Relaxed structures from a DFT study of an adlayer of CHC on Mo(321)

They can include metastable forms and reference structures, such as a clean host or a free molecule. Learned potentials proposed many of the starting structures, and made any amorphous part.

A slab (C26H13Mo66), relaxed in rev-vdW-DF2 with the first 30 atoms held:
105
Lattice="9.9571 0 0 -1.9914 11.1768 0 0 0 27.5" pbc="T T F"
Mo 0 0 6
Mo 7.966 1.863 6
Mo 5.974 3.726 6
Mo 3.983 5.588 6
Mo 1.991 7.451 6
Mo 0 9.314 6
Mo 2.987 0.532 6.841
Mo 0.996 2.395 6.841
Mo 8.961 4.258 6.841
Mo 6.97 6.121 6.841
Mo 4.978 7.983 6.841
Mo 2.987 9.846 6.841
Mo 5.974 1.065 7.683
Mo 3.983 2.927 7.683
Mo 1.991 4.79 7.683
Mo 0 6.653 7.683
Mo 7.966 8.516 7.683
Mo 5.974 10.379 7.683
Mo 8.961 1.597 8.525
Mo 6.97 3.46 8.525
Mo 4.978 5.322 8.525
Mo 2.987 7.185 8.525
Mo 0.996 9.048 8.525
Mo -0.996 10.911 8.525
Mo 3.983 0.266 9.366
Mo 1.991 2.129 9.366
Mo 0 3.992 9.366
Mo 7.966 5.854 9.366
Mo 5.974 7.717 9.366
Mo 3.983 9.58 9.366
Mo 6.95 0.787 10.144
Mo 4.933 2.677 10.192
Mo 2.986 4.511 10.237
Mo 1.015 6.395 10.212
Mo -0.989 8.243 10.19
Mo 6.954 10.132 10.157
Mo 7.967 3.199 10.972
Mo 0.01 10.658 11
Mo 0.015 1.363 11.054
Mo 5.99 5.062 11.058
Mo 2.011 8.769 11.069
Mo 4.008 6.9 11.159
Mo 0.999 3.711 11.928
Mo -0.98 5.592 11.865
Mo 7.023 7.487 11.907
Mo 4.971 9.318 11.869
Mo 3.028 11.155 11.874
Mo 2.993 1.867 12.008
Mo 6.063 2.271 12.621
Mo 7.985 9.841 12.595
Mo 7.951 0.492 12.691
Mo 2.066 6.003 12.771
Mo 0.13 7.916 12.813
Mo 4.11 4.178 12.897
Mo 8.807 2.996 13.529
Mo 0.995 10.457 13.525
Mo 6.997 4.88 13.56
Mo 5.104 6.704 13.735
Mo 2.99 8.604 13.736
Mo 0.896 0.988 13.78
C -0.789 9.31 14.241
C 7.18 11.005 14.221
C 5.446 3.304 14.305
C 1.439 7.266 14.368
Mo 7.982 7.518 14.425
C 2.939 5.098 14.451
Mo 5.897 9.315 14.515
Mo 3.98 1.798 14.554
Mo -0.219 5.47 14.601
C 6.793 3.042 14.657
Mo 1.716 3.428 14.667
Mo 3.957 11.007 14.662
C 8.023 0.265 14.943
C 4.144 5.353 14.983
C -0.544 10.45 15.021
C -0.235 2.363 15.159
C 0.328 7.406 15.19
C 4.405 7.855 15.175
C 3.914 0.03 15.356
C 7.962 5.554 15.383
C 2.06 9.846 15.391
C 6.698 6.038 15.481
H 7.03 2.616 15.637
H 8.224 0.881 15.824
C 0.742 1.808 15.848
H 4.492 4.941 15.934
C 4.174 8.988 15.861
H 0.277 8.019 16.095
C 7.393 8.568 16.079
H -0.397 10.445 16.108
C 3.052 3.017 16.165
C 1.024 4.571 16.23
H 1.798 9.24 16.264
H 6.094 6.116 16.385
C 6.107 0.45 16.705
H 0.974 1.378 16.816
C 6.716 9.377 16.755
C 3.952 2.635 16.927
C 0.36 5.367 16.926
H 3.944 9.149 16.919
H 6.306 10.028 17.512
H 4.667 2.287 17.649
H -0.073 5.919 17.741
C 6.335 0.62 17.901
H 6.51 0.809 18.942

A slab (C26H13Mo66), relaxed in rev-vdW-DF2 with the first 30 atoms held:
105
Lattice="9.9571 0 0 -1.9914 11.1768 0 0 0 27.5" pbc="T T F"
Mo 0 0 6
Mo 7.966 1.863 6
Mo 5.974 3.726 6
Mo 3.983 5.588 6
Mo 1.991 7.451 6
Mo 0 9.314 6
Mo 2.987 0.532 6.841
Mo 0.996 2.395 6.841
Mo 8.961 4.258 6.841
Mo 6.97 6.121 6.841
Mo 4.978 7.983 6.841
Mo 2.987 9.846 6.841
Mo 5.974 1.065 7.683
Mo 3.983 2.927 7.683
Mo 1.991 4.79 7.683
Mo 0 6.653 7.683
Mo 7.966 8.516 7.683
Mo 5.974 10.379 7.683
Mo 8.961 1.597 8.525
Mo 6.97 3.46 8.525
Mo 4.978 5.322 8.525
Mo 2.987 7.185 8.525
Mo 0.996 9.048 8.525
Mo -0.996 10.911 8.525
Mo 3.983 0.266 9.366
Mo 1.991 2.129 9.366
Mo 0 3.992 9.366
Mo 7.966 5.854 9.366
Mo 5.974 7.717 9.366
Mo 3.983 9.58 9.366
Mo 6.959 0.798 10.14
Mo 6.948 10.13 10.146
Mo 4.944 2.683 10.207
Mo 2.987 4.512 10.246
Mo 1.009 6.397 10.201
Mo -0.995 8.245 10.182
Mo 7.982 3.208 11
Mo 0.025 10.654 10.99
Mo 0.01 1.345 11.053
Mo 5.98 5.059 11.068
Mo 2.008 8.766 11.075
Mo 4.006 6.886 11.154
Mo 4.969 9.304 11.834
Mo 1.012 3.712 11.9
Mo -0.956 5.605 11.877
Mo 7.015 7.487 11.927
Mo 3.031 11.172 11.883
Mo 3.005 1.852 12.029
Mo 6.059 2.28 12.634
Mo 7.965 9.822 12.572
Mo 7.948 0.522 12.678
Mo 2.036 6.006 12.768
Mo 0.118 7.925 12.811
Mo 4.123 4.124 12.948
Mo 8.899 3.037 13.491
Mo 7.043 4.918 13.534
Mo 1.025 10.482 13.533
Mo 0.851 0.95 13.708
Mo 3.012 8.576 13.721
Mo 5.077 6.649 13.785
C -0.758 9.362 14.192
C 7.148 11.001 14.219
C 1.439 7.275 14.345
C 5.502 3.242 14.397
C 2.881 5.181 14.432
Mo 5.874 9.294 14.415
Mo 8.005 7.502 14.457
Mo 3.928 10.998 14.522
C 6.891 3.108 14.592
Mo 1.788 3.388 14.617
C 7.982 0.228 14.946
Mo 4.031 1.845 14.867
Mo -0.154 5.377 14.934
C 4.081 5.309 15.028
C -0.571 10.499 15
C 0.124 2.215 15.058
C 0.309 7.467 15.134
C 4.4 7.862 15.204
C 7.925 5.567 15.4
C 6.646 6.027 15.449
C 2.117 9.791 15.386
C 1.85 11.133 15.351
H 7.256 2.672 15.527
H 8.18 0.822 15.845
C -0.156 3.375 15.766
C 4.252 9.024 15.863
H 4.385 4.89 15.988
H 0.304 8.14 15.994
C 7.07 8.827 16.056
H -0.471 10.522 16.091
C 5.742 1.002 16.252
C 3.053 2.806 16.321
H 1.884 9.177 16.264
H 6.064 6.124 16.369
H -0.398 3.313 16.84
C 2.256 3.635 16.846
C 7.867 8.305 16.853
H 4.06 9.248 16.916
C 0.209 5.816 16.964
C 5.459 1.802 17.155
H 1.817 4.298 17.578
H 8.49 7.875 17.621
H 5.286 2.427 18.01
C 0.396 6.127 18.138
H 0.572 6.362 19.169

A slab (C26H13Mo66), relaxed in rev-vdW-DF2 with the first 30 atoms held:
105
Lattice="9.9571 0 0 -1.9914 11.1768 0 0 0 27.5" pbc="T T F"
Mo 0 0 6
Mo 7.966 1.863 6
Mo 5.974 3.726 6
Mo 3.983 5.588 6
Mo 1.991 7.451 6
Mo 0 9.314 6
Mo 2.987 0.532 6.841
Mo 0.996 2.395 6.841
Mo 8.961 4.258 6.841
Mo 6.97 6.121 6.841
Mo 4.978 7.983 6.841
Mo 2.987 9.846 6.841
Mo 5.974 1.065 7.683
Mo 3.983 2.927 7.683
Mo 1.991 4.79 7.683
Mo 0 6.653 7.683
Mo 7.966 8.516 7.683
Mo 5.974 10.379 7.683
Mo 8.961 1.597 8.525
Mo 6.97 3.46 8.525
Mo 4.978 5.322 8.525
Mo 2.987 7.185 8.525
Mo 0.996 9.048 8.525
Mo -0.996 10.911 8.525
Mo 3.983 0.266 9.366
Mo 1.991 2.129 9.366
Mo 0 3.992 9.366
Mo 7.966 5.854 9.366
Mo 5.974 7.717 9.366
Mo 3.983 9.58 9.366
Mo 6.954 0.787 10.148
Mo 4.943 2.669 10.199
Mo 2.983 4.505 10.247
Mo 1.019 6.386 10.218
Mo -0.986 8.245 10.184
Mo 6.952 10.131 10.15
Mo 7.978 3.205 10.982
Mo 0.02 10.657 10.992
Mo 0.016 1.372 11.057
Mo 5.975 5.056 11.053
Mo 2.022 8.762 11.077
Mo 4.002 6.884 11.158
Mo -0.976 5.589 11.85
Mo 7.013 7.484 11.895
Mo 4.976 9.312 11.879
Mo 3.034 11.164 11.906
Mo 2.992 1.842 11.988
Mo 1.016 3.698 11.98
Mo 6.065 2.289 12.633
Mo 7.983 9.867 12.568
Mo 7.968 0.544 12.674
Mo 2.066 5.998 12.791
Mo 0.097 7.909 12.806
Mo 4.087 4.107 12.922
Mo 8.843 3.021 13.549
Mo 7.005 4.915 13.524
Mo 0.969 10.459 13.508
Mo 2.948 8.56 13.718
Mo 0.882 1.01 13.802
Mo 5.048 6.651 13.756
C -0.799 9.318 14.217
C 7.164 11.012 14.217
C 5.47 3.249 14.369
C 1.39 7.265 14.383
Mo 7.901 7.557 14.398
Mo 5.871 9.284 14.351
C 2.949 5.103 14.462
C 6.851 3.128 14.631
Mo -0.236 5.527 14.577
Mo 3.92 10.939 14.569
Mo 4.009 1.795 14.735
Mo 1.716 3.426 14.766
C 7.978 0.206 14.922
C 4.153 5.298 15.026
C -0.568 10.455 15.013
C -0.253 2.336 15.196
C 0.272 7.455 15.188
C 4.414 7.876 15.169
C 7.933 5.58 15.347
C 1.818 11.113 15.316
C 2.091 9.782 15.39
C 6.676 6.069 15.478
H 7.162 2.708 15.591
H 8.126 0.838 15.803
C 4.249 9.03 15.841
C 0.727 1.791 15.888
H 4.492 4.881 15.975
H 0.216 8.077 16.087
C 7.316 8.627 16.136
H -0.43 10.429 16.101
C 5.389 1.315 16.244
C 3.272 2.833 16.336
C 0.913 4.61 16.257
H 1.872 9.177 16.276
H 6.087 6.131 16.392
H 0.947 1.327 16.844
C 0.209 5.429 16.891
H 4.065 9.191 16.91
C 6.122 0.756 17.071
C 2.837 3.504 17.284
C 7.172 9.099 17.268
H -0.255 5.986 17.685
H 6.788 0.369 17.817
H 2.562 4.037 18.172
H 7.043 9.517 18.247

A slab (C28H14Mo66), relaxed in rev-vdW-DF2 with the first 30 atoms held:
108
Lattice="9.9571 0 0 -1.9914 11.1768 0 0 0 27.5" pbc="T T F"
Mo 0 0 6
Mo 7.966 1.863 6
Mo 5.974 3.726 6
Mo 3.983 5.588 6
Mo 1.991 7.451 6
Mo 0 9.314 6
Mo 2.987 0.532 6.841
Mo 0.996 2.395 6.841
Mo 8.961 4.258 6.841
Mo 6.97 6.121 6.841
Mo 4.978 7.983 6.841
Mo 2.987 9.846 6.841
Mo 5.974 1.065 7.683
Mo 3.983 2.927 7.683
Mo 1.991 4.79 7.683
Mo 0 6.653 7.683
Mo 7.966 8.516 7.683
Mo 5.974 10.379 7.683
Mo 8.961 1.597 8.525
Mo 6.97 3.46 8.525
Mo 4.978 5.322 8.525
Mo 2.987 7.185 8.525
Mo 0.996 9.048 8.525
Mo -0.996 10.911 8.525
Mo 3.983 0.266 9.366
Mo 1.991 2.129 9.366
Mo 0 3.992 9.366
Mo 7.966 5.854 9.366
Mo 5.974 7.717 9.366
Mo 3.983 9.58 9.366
Mo -1.02 8.257 10.118
Mo 6.969 10.104 10.132
Mo 6.937 0.795 10.158
Mo 4.995 2.642 10.198
Mo 2.984 4.556 10.246
Mo 0.992 6.392 10.222
Mo 0.044 1.307 10.982
Mo 8.01 3.183 11.048
Mo 3.973 6.934 11.024
Mo 0.036 10.63 11.011
Mo 6.008 5.055 11.061
Mo 2.042 8.749 11.079
Mo 6.957 7.446 11.818
Mo 3.018 1.858 11.865
Mo 8.971 5.519 11.935
Mo 4.995 9.297 11.906
Mo 1.057 3.74 11.975
Mo 5.008 0.013 12.125
Mo 8.01 0.433 12.574
Mo -0.209 7.948 12.569
Mo 4.085 4.224 12.687
Mo 7.931 9.855 12.662
Mo 6.114 2.363 12.769
Mo 1.964 6.27 13.011
Mo 9.102 2.786 13.488
Mo 0.884 10.252 13.466
Mo 1.137 1.025 13.614
Mo 5.064 6.751 13.553
Mo 6.967 4.712 13.706
C 1.426 8.21 13.769
Mo 3.367 8.926 14.023
C 3.429 5.449 14.273
C 9.048 0.543 14.369
Mo 3.86 1.752 14.413
C 2.658 10.897 14.431
C 0.611 7.204 14.507
Mo 8.052 7.353 14.498
C 7.178 2.713 14.582
Mo -0.301 5.117 14.617
C -1.297 9.342 14.641
Mo 2.273 3.764 14.71
C 3.331 6.752 14.8
C 6.374 6.01 15.023
Mo 6.3 9.482 14.962
Mo 6.637 0.643 15.097
C -0.419 10.287 15.131
C 8.091 3.59 15.246
C 1.704 1.655 15.411
C 6.031 7.24 15.537
H 0.694 7.446 15.575
C 4.712 0.395 15.706
C 8.686 0.352 15.68
C 4.175 3.592 15.691
H 2.941 6.821 15.824
C 4.484 9.498 15.908
C 1.001 4.856 16.157
C 8.854 6.112 16.236
H -0.27 10.511 16.195
C 2.545 1.982 16.323
H 8.138 3.538 16.341
C 3.396 9.022 16.343
C 5.104 3.778 16.486
H 9.194 0.655 16.591
H 5.629 7.351 16.551
H 4.31 0.068 16.665
C 2.013 4.737 16.883
C 8.51 7.085 16.929
C 6.75 9.517 17.022
C 6.771 1.314 17.055
H 5.947 3.891 17.137
H 2.609 8.84 17.061
H 2.833 2.072 17.359
H 8.172 7.836 17.628
H 2.715 4.753 17.696
C 6.875 1.602 18.245
C 6.899 9.597 18.237
H 6.965 1.838 19.286
H 7.026 9.69 19.297

A slab (C28H14Mo66), relaxed in rev-vdW-DF2 with the first 30 atoms held:
108
Lattice="9.9571 0 0 -1.9914 11.1768 0 0 0 27.5" pbc="T T F"
Mo 0 0 6
Mo 7.966 1.863 6
Mo 5.974 3.726 6
Mo 3.983 5.588 6
Mo 1.991 7.451 6
Mo 0 9.314 6
Mo 2.987 0.532 6.841
Mo 0.996 2.395 6.841
Mo 8.961 4.258 6.841
Mo 6.97 6.121 6.841
Mo 4.978 7.983 6.841
Mo 2.987 9.846 6.841
Mo 5.974 1.065 7.683
Mo 3.983 2.927 7.683
Mo 1.991 4.79 7.683
Mo 0 6.653 7.683
Mo 7.966 8.516 7.683
Mo 5.974 10.379 7.683
Mo 8.961 1.597 8.525
Mo 6.97 3.46 8.525
Mo 4.978 5.322 8.525
Mo 2.987 7.185 8.525
Mo 0.996 9.048 8.525
Mo -0.996 10.911 8.525
Mo 3.983 0.266 9.366
Mo 1.991 2.129 9.366
Mo 0 3.992 9.366
Mo 7.966 5.854 9.366
Mo 5.974 7.717 9.366
Mo 3.983 9.58 9.366
Mo 6.957 10.107 10.143
Mo 6.939 0.801 10.179
Mo 4.994 2.662 10.199
Mo 2.981 4.544 10.222
Mo 0.975 6.406 10.224
Mo -1.002 8.261 10.159
Mo 0.031 1.316 10.976
Mo 8.004 3.178 11.043
Mo 5.977 5.046 11.042
Mo 3.992 6.921 10.992
Mo 0.024 10.635 11.009
Mo 2.008 8.718 11.224
Mo 8.958 5.537 11.839
Mo 6.943 7.427 11.807
Mo 3.029 1.853 11.867
Mo 5 9.31 11.935
Mo 5.038 0.043 12.038
Mo 1.068 3.751 11.964
Mo 8.015 0.481 12.623
Mo 7.91 9.856 12.638
Mo 4.054 4.235 12.718
Mo 6.095 2.389 12.801
Mo -0.323 7.877 12.758
Mo 2.019 6.205 12.858
Mo 9.087 2.868 13.484
C 1.603 8.268 13.473
Mo 0.912 10.324 13.48
Mo 1.098 1.092 13.573
Mo 6.972 4.798 13.626
Mo 4.976 6.773 13.557
Mo 3.383 9.168 14.063
C 3.313 5.47 14.305
C 9.006 0.698 14.433
Mo 3.789 1.787 14.445
C 0.923 7.252 14.366
Mo -0.344 5.393 14.47
C -1.251 9.214 14.52
C 7.146 2.836 14.604
Mo 7.51 7.535 14.576
Mo 2.171 3.793 14.731
C 2.507 10.943 14.736
C 3.394 6.759 14.855
C 6.17 5.804 15.106
Mo 6.296 9.771 15.092
C -0.483 10.241 15.051
Mo 6.573 0.809 15.208
C 8.08 3.741 15.193
C 1.627 1.658 15.393
H 0.987 7.559 15.413
C 4.051 3.63 15.723
C 5.732 6.902 15.715
C 8.661 0.636 15.76
C 4.677 0.524 15.908
H 2.979 6.942 15.851
C -1.117 6.428 16.038
C 4.522 9.551 15.979
C 0.857 4.979 16.06
H -0.495 10.516 16.113
C 2.4 2.035 16.343
H 8.176 3.767 16.285
C 3.403 9.117 16.389
C 4.978 3.803 16.524
H 9.186 0.985 16.645
H 5.272 7.18 16.66
C 1.804 4.74 16.847
C 8.308 7.233 16.825
H 4.3 0.381 16.921
H 2.614 9.019 17.123
C 6.796 9.738 17.113
C 6.746 1.504 17.152
H 5.809 3.881 17.197
H 2.657 2.114 17.387
H 7.962 7.84 17.647
H 2.423 4.712 17.725
C 6.892 1.788 18.339
C 7.018 9.824 18.319
H 7.016 2.017 19.378
H 7.213 9.91 19.369

A slab (C28H14Mo66), relaxed in rev-vdW-DF2 with the first 30 atoms held:
108
Lattice="9.9571 0 0 -1.9914 11.1768 0 0 0 27.5" pbc="T T F"
Mo 0 0 6
Mo 7.966 1.863 6
Mo 5.974 3.726 6
Mo 3.983 5.588 6
Mo 1.991 7.451 6
Mo 0 9.314 6
Mo 2.987 0.532 6.841
Mo 0.996 2.395 6.841
Mo 8.961 4.258 6.841
Mo 6.97 6.121 6.841
Mo 4.978 7.983 6.841
Mo 2.987 9.846 6.841
Mo 5.974 1.065 7.683
Mo 3.983 2.927 7.683
Mo 1.991 4.79 7.683
Mo 0 6.653 7.683
Mo 7.966 8.516 7.683
Mo 5.974 10.379 7.683
Mo 8.961 1.597 8.525
Mo 6.97 3.46 8.525
Mo 4.978 5.322 8.525
Mo 2.987 7.185 8.525
Mo 0.996 9.048 8.525
Mo -0.996 10.911 8.525
Mo 3.983 0.266 9.366
Mo 1.991 2.129 9.366
Mo 0 3.992 9.366
Mo 7.966 5.854 9.366
Mo 5.974 7.717 9.366
Mo 3.983 9.58 9.366
Mo 6.957 10.107 10.143
Mo 6.939 0.801 10.179
Mo 4.995 2.662 10.199
Mo 2.981 4.544 10.222
Mo 0.976 6.406 10.224
Mo -1.002 8.261 10.159
Mo 0.031 1.316 10.977
Mo 8.004 3.178 11.043
Mo 5.977 5.045 11.042
Mo 3.992 6.921 10.992
Mo 0.024 10.635 11.009
Mo 2.008 8.718 11.224
Mo 8.958 5.537 11.839
Mo 6.943 7.426 11.807
Mo 3.029 1.853 11.867
Mo 5 9.31 11.935
Mo 5.038 0.043 12.04
Mo 1.068 3.751 11.964
Mo 8.015 0.481 12.623
Mo 7.909 9.856 12.637
Mo 4.054 4.234 12.718
Mo 6.095 2.389 12.801
Mo -0.323 7.877 12.757
Mo 2.019 6.205 12.858
Mo 9.087 2.868 13.484
C 1.603 8.267 13.473
Mo 0.911 10.323 13.48
Mo 1.098 1.092 13.573
Mo 6.972 4.799 13.626
Mo 4.976 6.772 13.557
Mo 3.384 9.167 14.062
C 3.313 5.468 14.305
C 9.006 0.698 14.434
Mo 3.789 1.787 14.445
C 0.923 7.252 14.366
Mo -0.344 5.393 14.47
C -1.25 9.216 14.52
C 7.146 2.837 14.604
Mo 7.51 7.537 14.575
Mo 2.17 3.793 14.731
C 2.508 10.943 14.733
C 3.394 6.757 14.855
C 6.171 5.806 15.106
Mo 6.296 9.772 15.094
C -0.482 10.242 15.052
Mo 6.573 0.81 15.207
C 8.081 3.742 15.193
C 1.627 1.658 15.393
H 0.987 7.559 15.412
C 4.051 3.63 15.723
C 5.732 6.904 15.714
C 8.661 0.636 15.761
C 4.677 0.523 15.906
H 2.979 6.94 15.852
C -1.117 6.429 16.037
C 4.522 9.552 15.978
C 0.856 4.978 16.06
H -0.492 10.515 16.115
C 2.401 2.034 16.343
H 8.177 3.768 16.285
C 3.401 9.116 16.385
C 4.975 3.804 16.526
H 9.185 0.985 16.646
H 5.271 7.181 16.66
C 1.802 4.739 16.847
C 8.311 7.237 16.824
H 4.299 0.379 16.918
H 2.616 9.018 17.122
C 6.794 9.739 17.115
C 6.744 1.505 17.152
H 5.807 3.886 17.197
H 2.659 2.114 17.387
H 7.967 7.849 17.643
H 2.422 4.711 17.725
C 6.886 1.789 18.339
C 7.01 9.823 18.322
H 7.01 2.019 19.378
H 7.199 9.909 19.373

A slab (C28H14Mo66), relaxed in rev-vdW-DF2 with the first 30 atoms held:
108
Lattice="9.9571 0 0 -1.9914 11.1768 0 0 0 27.5" pbc="T T F"
Mo 0 0 6
Mo 7.966 1.863 6
Mo 5.974 3.726 6
Mo 3.983 5.588 6
Mo 1.991 7.451 6
Mo 0 9.314 6
Mo 2.987 0.532 6.841
Mo 0.996 2.395 6.841
Mo 8.961 4.258 6.841
Mo 6.97 6.121 6.841
Mo 4.978 7.983 6.841
Mo 2.987 9.846 6.841
Mo 5.974 1.065 7.683
Mo 3.983 2.927 7.683
Mo 1.991 4.79 7.683
Mo 0 6.653 7.683
Mo 7.966 8.516 7.683
Mo 5.974 10.379 7.683
Mo 8.961 1.597 8.525
Mo 6.97 3.46 8.525
Mo 4.978 5.322 8.525
Mo 2.987 7.185 8.525
Mo 0.996 9.048 8.525
Mo -0.996 10.911 8.525
Mo 3.983 0.266 9.366
Mo 1.991 2.129 9.366
Mo 0 3.992 9.366
Mo 7.966 5.854 9.366
Mo 5.974 7.717 9.366
Mo 3.983 9.58 9.366
Mo 6.948 0.811 10.174
Mo 4.99 2.663 10.19
Mo 2.971 4.552 10.204
Mo 0.966 6.412 10.214
Mo -1 8.276 10.174
Mo 6.969 10.104 10.159
Mo 0.048 1.314 11.021
Mo 8.003 3.171 11.04
Mo 5.982 5.038 11.045
Mo 3.991 6.92 10.988
Mo 0.013 10.649 11.046
Mo 2.009 8.723 11.233
Mo 8.954 5.549 11.85
Mo 6.954 7.443 11.819
Mo 3.02 1.87 11.887
Mo 1.042 3.755 11.919
Mo 5.015 9.289 11.901
Mo 5.048 0.022 11.962
Mo 7.969 0.441 12.609
Mo 4.037 4.219 12.639
Mo -0.302 7.9 12.746
Mo 7.898 9.901 12.731
Mo 6.072 2.378 12.814
Mo 2.053 6.193 12.866
C 1.611 8.286 13.45
Mo 9.081 2.844 13.499
Mo 0.915 10.389 13.526
Mo 4.966 6.779 13.572
Mo 1.123 1.137 13.675
Mo 6.95 4.804 13.652
Mo 3.376 9.178 13.966
C 3.363 5.302 14.275
C 0.956 7.252 14.338
C 9.111 0.473 14.352
Mo 4.006 1.77 14.39
Mo -0.343 5.393 14.45
C -1.118 9.189 14.53
C 7.228 2.861 14.597
Mo 2.006 3.719 14.596
Mo 7.571 7.569 14.579
C 2.655 10.965 14.717
C 3.324 6.583 14.792
Mo 6.741 0.849 15.127
C 6.208 5.871 15.083
C -0.429 10.247 15.097
C 8.128 3.824 15.191
Mo 5.931 9.343 15.313
H 1.013 7.546 15.385
C 8.722 0.08 15.64
C 1.088 1.899 15.629
C 5.741 6.972 15.716
C 3.593 3.345 15.8
H 2.932 6.869 15.768
C 4.921 0.466 15.916
C 0.914 5.034 16.026
C -1.076 6.474 16.032
C 4.101 9.097 16.129
H -0.512 10.559 16.146
H 8.196 3.813 16.286
C 4.601 2.903 16.395
C 2.919 8.888 16.469
H 9.236 0.374 16.553
H 5.287 7.003 16.709
C 1.83 4.858 16.849
C 8.465 7.376 16.788
H 4.492 0.407 16.917
C 0.996 2.055 16.852
H 1.955 8.859 16.946
C 7.191 1.54 17.027
H 5.392 2.75 17.116
C 6.298 9.399 17.358
H 8.174 8.021 17.603
H 2.497 4.802 17.689
H 0.903 2.238 17.905
C 7.397 1.938 18.172
C 6.485 9.467 18.57
H 7.585 2.251 19.18
H 6.626 9.539 19.63
